Relaxed surfaces of KCuZrSe3 (Cmcm)

Miller indices refer to the conventional cell with roughly a = 3.9 Å, b = 14.4 Å, c = 10.1 Å. A slab's termination, or an adsorbate's site, needn't be the most stable one. Unless it was free, the lattice is the bulk crystal's, which may come from another functional.

A (010) slab (8 Cu, 8 K, 24 Se and 8 Zr atoms), relaxed in r2SCAN+rVV10:
48
Lattice="7.7641 0 0 0 10.1693 0 0 0 30.0347" pbc="T T F"
K 0.03 7.627 8.094
K 5.778 2.542 8.192
Se 1.956 5.618 9.6
Se 5.817 5.609 9.566
Se 1.956 9.636 9.6
Se 5.817 9.645 9.566
Se 0.061 2.542 10.446
Se 3.811 2.542 10.478
Cu 1.978 7.627 10.909
Cu 5.786 7.627 10.883
Zr 0.012 0.013 11.416
Zr 0.012 5.071 11.416
Zr 3.87 5.086 11.41
Zr 3.87 10.168 11.41
Cu 5.831 2.542 11.871
Cu 1.92 2.542 11.987
Se 3.896 7.627 12.388
Se 7.749 7.627 12.35
Se 5.826 0.546 13.217
Se 5.826 4.539 13.217
Se 1.942 0.517 13.253
Se 1.942 4.568 13.253
K 1.927 7.627 14.978
K 5.837 7.627 14.982
K 3.897 2.542 15.057
K 7.75 2.542 15.053
Se 3.881 5.601 16.782
Se 7.762 5.63 16.818
Se 7.762 9.624 16.818
Se 3.881 9.653 16.782
Se 1.927 2.542 17.647
Se 5.838 2.542 17.685
Cu 3.903 7.627 18.048
Cu 7.756 7.627 18.164
Zr 1.953 0.001 18.625
Zr 1.953 5.084 18.625
Zr 5.812 5.098 18.619
Zr 5.812 10.156 18.619
Cu 3.846 2.542 19.126
Cu 0.037 2.542 19.152
Se 2.012 7.627 19.556
Se 5.762 7.627 19.589
Se 3.868 0.533 20.435
Se 3.868 4.551 20.435
Se 0.006 0.525 20.469
Se 0.006 4.56 20.469
K 0.046 7.627 21.843
K 5.793 2.542 21.941

A (130) slab (8 Cu, 8 K, 24 Se and 8 Zr atoms), relaxed in r2SCAN+rVV10 with the first 22 atoms held:
48
Lattice="9.2641 0 0 0 10.1693 0 0 0 27.0168" pbc="T T F"
K 7.211 7.627 11.264
Se 1.185 7.627 11.386
Se 4.579 5.628 11.633
Se 4.579 9.626 11.633
Zr 1.944 0 11.999
Zr 1.944 5.085 11.999
Se 8.572 0.543 12.365
Se 8.572 4.541 12.365
Se 2.702 2.542 12.612
K 5.941 2.542 12.733
Cu 0.34 2.542 13.198
Cu 1.107 7.627 13.819
K 4.771 7.627 14.283
Se 8.009 7.627 14.405
Se 2.139 5.628 14.652
Se 2.139 9.626 14.652
Zr 8.768 0 15.018
Zr 8.768 5.085 15.018
Se 6.132 0.543 15.384
Se 6.132 4.541 15.384
Se 0.262 2.542 15.631
K 3.501 2.542 15.753
K 0.256 7.627 8.177
Se 3.529 7.627 8.31
Cu 5.862 7.627 8.28
Se 6.9 5.57 8.436
Se 6.9 9.684 8.436
Zr 4.463 5.15 9.135
Zr 4.463 10.104 9.135
Se 5.003 2.542 9.191
Se 1.784 0.509 9.347
Se 1.784 4.576 9.347
K 8.361 2.542 9.398
Cu 2.746 2.542 10.189
Cu 3.529 7.627 10.746
Cu 7.183 2.542 16.271
Cu 7.965 7.627 16.827
K 2.35 7.627 17.619
Se 8.927 5.594 17.67
Se 8.927 9.66 17.67
Se 5.708 7.627 17.826
Zr 6.249 0.066 17.882
Zr 6.249 5.019 17.882
Se 3.811 0.486 18.581
Se 3.811 4.599 18.581
Cu 4.85 2.542 18.737
Se 7.183 2.542 18.707
K 1.191 2.542 18.84

A (011) slab (6 Cu, 6 K, 18 Se and 6 Zr atoms), relaxed in r2SCAN+rVV10:
36
Lattice="3.8821 0 0 0 17.6373 0 0 0 28.5922" pbc="T T F"
Cu 0 3.92 8.068
Se 1.941 5.162 8.339
Se 0 1.665 8.653
Se 1.941 9.997 9.523
Zr 1.941 2.989 9.96
K 0 7.085 10.06
Se 1.941 13.52 10.176
Zr 0 11.702 10.326
K 0 16.244 10.295
Se 0 4.11 11.574
Se 1.941 0.726 11.681
Cu 1.941 9.942 11.929
Cu 0 1.886 12.524
Se 1.941 7.716 12.775
Se 0 11.181 12.836
Se 0 15.855 13.662
K 1.941 4.343 14.156
Zr 1.941 0.024 14.296
Zr 0 8.842 14.296
K 1.941 13.341 14.436
Se 0 1.829 14.93
Se 0 6.504 15.756
Se 1.941 9.968 15.818
Cu 0 15.798 16.068
Cu 1.941 7.742 16.663
Se 1.941 16.958 16.912
Se 0 13.574 17.018
K 0 1.441 18.298
Zr 0 5.982 18.266
Se 1.941 4.165 18.416
K 0 10.599 18.532
Zr 1.941 14.695 18.632
Se 1.941 7.687 19.069
Se 0 16.02 19.94
Se 1.941 12.523 20.254
Cu 0 13.764 20.524

A (001) slab (8 Cu, 8 K, 24 Se and 8 Zr atoms), relaxed in r2SCAN+rVV10:
48
Lattice="3.8821 0 0 0 14.4104 0 0 0 35.8986" pbc="T T F"
Se 1.941 8.12 7.488
Cu 0 6.924 7.94
K 0 10.625 8.107
Se 1.941 12.877 9.408
Se 0 5.356 9.67
Zr 1.941 7.158 10.002
Zr 0 14.328 10.547
Se 1.941 1.777 10.77
Se 0 8.956 10.805
Se 1.941 6.229 12.75
K 1.941 10.761 12.682
Cu 1.941 0.485 12.808
K 0 3.645 12.815
Cu 0 7.691 12.849
Se 0 13.387 12.903
Se 1.941 1.783 14.826
Se 0 9.041 14.82
Zr 1.941 7.186 15.168
Zr 0 0.04 15.614
Se 0 5.426 15.92
Se 1.941 12.598 15.957
K 1.941 3.6 17.87
Se 1.941 8.199 17.873
Cu 1.941 13.926 17.944
Se 0 0.994 18.026
Cu 0 6.721 17.954
K 0 10.805 18.028
Se 0 5.393 19.942
Se 1.941 12.631 19.978
Zr 1.941 7.246 20.285
Zr 0 14.391 20.73
Se 1.941 1.836 21.079
Se 0 8.988 21.073
Se 1.941 6.181 22.995
Cu 1.941 0.486 23.05
Cu 0 7.69 23.091
K 1.941 10.85 23.084
Se 0 13.434 23.149
K 0 3.556 23.216
Se 1.941 1.751 25.094
Se 0 8.982 25.129
Zr 1.941 7.123 25.352
Zr 0 14.363 25.896
Se 1.941 12.561 26.229
Se 0 5.672 26.49
K 1.941 3.42 27.791
Cu 1.941 14.129 27.959
Se 0 0.915 28.411

A (010) slab (12 Cu, 12 K, 36 Se and 12 Zr atoms), relaxed in r2SCAN+rVV10 with the first 28 atoms held:
72
Lattice="7.7641 0 0 0 10.1693 0 0 0 37.24" pbc="T T F"
K 0 2.542 15.05
K 3.882 2.542 15.05
K 1.941 7.627 14.985
K 5.823 7.627 14.985
Se 0 5.628 16.8
Se 3.882 5.628 16.8
Se 0 9.626 16.8
Se 3.882 9.626 16.8
Se 1.941 2.542 17.644
Se 5.823 2.542 17.644
Cu 0 7.627 18.126
Cu 3.882 7.627 18.126
Zr 1.941 0 18.62
Zr 5.823 0 18.62
Zr 1.941 5.085 18.62
Zr 5.823 5.085 18.62
Cu 0 2.542 19.113
Cu 3.882 2.542 19.113
Se 1.941 7.627 19.596
Se 5.823 7.627 19.596
Se 0 0.543 20.44
Se 3.882 0.543 20.44
Se 0 4.541 20.44
Se 3.882 4.541 20.44
K 0 7.627 22.19
K 3.882 7.627 22.19
K 1.941 2.542 22.255
K 5.823 2.542 22.255
K 0.03 7.627 8.094
K 5.778 2.542 8.192
Se 1.956 5.618 9.6
Se 5.817 5.609 9.566
Se 1.956 9.636 9.6
Se 5.817 9.645 9.566
Se 0.061 2.542 10.446
Se 3.811 2.542 10.478
Cu 1.978 7.627 10.909
Cu 5.786 7.627 10.883
Zr 0.012 0.013 11.416
Zr 0.012 5.071 11.416
Zr 3.87 5.086 11.41
Zr 3.87 10.168 11.41
Cu 5.831 2.542 11.871
Cu 1.92 2.542 11.987
Se 3.896 7.627 12.388
Se 7.749 7.627 12.35
Se 5.826 0.546 13.217
Se 5.826 4.539 13.217
Se 1.942 0.517 13.253
Se 1.942 4.568 13.253
Se 1.939 5.63 24.023
Se 5.822 5.601 23.987
Se 1.939 9.624 24.023
Se 5.822 9.653 23.987
Se 0.015 2.542 24.89
Se 3.868 2.542 24.852
Cu 5.844 7.627 25.253
Cu 1.933 7.627 25.369
Zr 3.894 0.001 25.83
Zr 3.894 5.084 25.83
Zr 7.753 5.098 25.824
Zr 7.753 10.156 25.824
Cu 5.787 2.542 26.331
Cu 1.978 2.542 26.357
Se 3.953 7.627 26.762
Se 7.703 7.627 26.794
Se 5.809 0.533 27.64
Se 5.809 4.551 27.64
Se 1.947 0.525 27.674
Se 1.947 4.56 27.674
K 1.987 7.627 29.048
K 7.734 2.542 29.146
